Relaxed crystal structures

Nb3VSe6 (P6322), relaxed in r2SCAN+rVV10:
{"group": "P6_322", "cell": {"a": 6.03, "c": 12.706}, "sites": [["Nb", "2a", 0, 0, 0], ["Nb", "4f", "1/3", "2/3", 0.4999], ["V", "2c", "1/3", "2/3", 0.25], ["Se", "12i", 0.0034, 0.3329, 0.8695]]}

MnNb3Se6 (P6322), relaxed in r2SCAN+rVV10:
{"group": "P6_322", "cell": {"a": 6.051, "c": 13.003}, "sites": [["Nb", "2a", 0, 0, 0], ["Nb", "4f", "1/3", "2/3", 0.4988], ["Mn", "2c", "1/3", "2/3", 0.25], ["Se", "12i", 0.0078, 0.334, 0.8727]]}

NiNb4Se8 (P63/mmc), relaxed in r2SCAN+rVV10:
{"group": "P6_3/mmc", "cell": {"a": 6.936, "c": 12.478}, "sites": [["Ni", "2a", 0, 0, 0], ["Nb", "2b", 0, 0, 0.25], ["Nb", "6h", 0.4904, 0.9808, 0.25], ["Se", "4f", "1/3", "2/3", 0.1106], ["Se", "12k", 0.1681, 0.3362, 0.6185]]}

CuNb4Se8 (P63/mmc), relaxed in r2SCAN+rVV10:
{"group": "P6_3/mmc", "cell": {"a": 6.96, "c": 12.636}, "sites": [["Cu", "2a", 0, 0, 0], ["Nb", "2b", 0, 0, 0.25], ["Nb", "6h", 0.4899, 0.9798, 0.25], ["Se", "4f", "1/3", "2/3", 0.1115], ["Se", "12k", 0.1696, 0.3392, 0.6212]]}

Nb2VSe4 (C2/m), relaxed in r2SCAN+rVV10:
{"group": "C2/m", "cell": {"a": 13.74, "b": 3.516, "c": 6.308, "beta": 115.8}, "sites": [["Nb", "4i", 0.2565, 0, 0.3206], ["V", "2a", 0, 0, 0], ["Se", "4i", 0.1014, 0, 0.4466], ["Se", "4i", 0.3635, 0, 0.0235]]}

FeNb4Se8 (P63/mmc), relaxed in r2SCAN+rVV10:
{"group": "P6_3/mmc", "cell": {"a": 6.947, "c": 12.668}, "sites": [["Fe", "2a", 0, 0, 0], ["Nb", "2b", 0, 0, 0.25], ["Nb", "6h", 0.4902, 0.9804, 0.25], ["Se", "4f", "1/3", "2/3", 0.1128], ["Se", "12k", 0.1687, 0.3374, 0.6207]]}
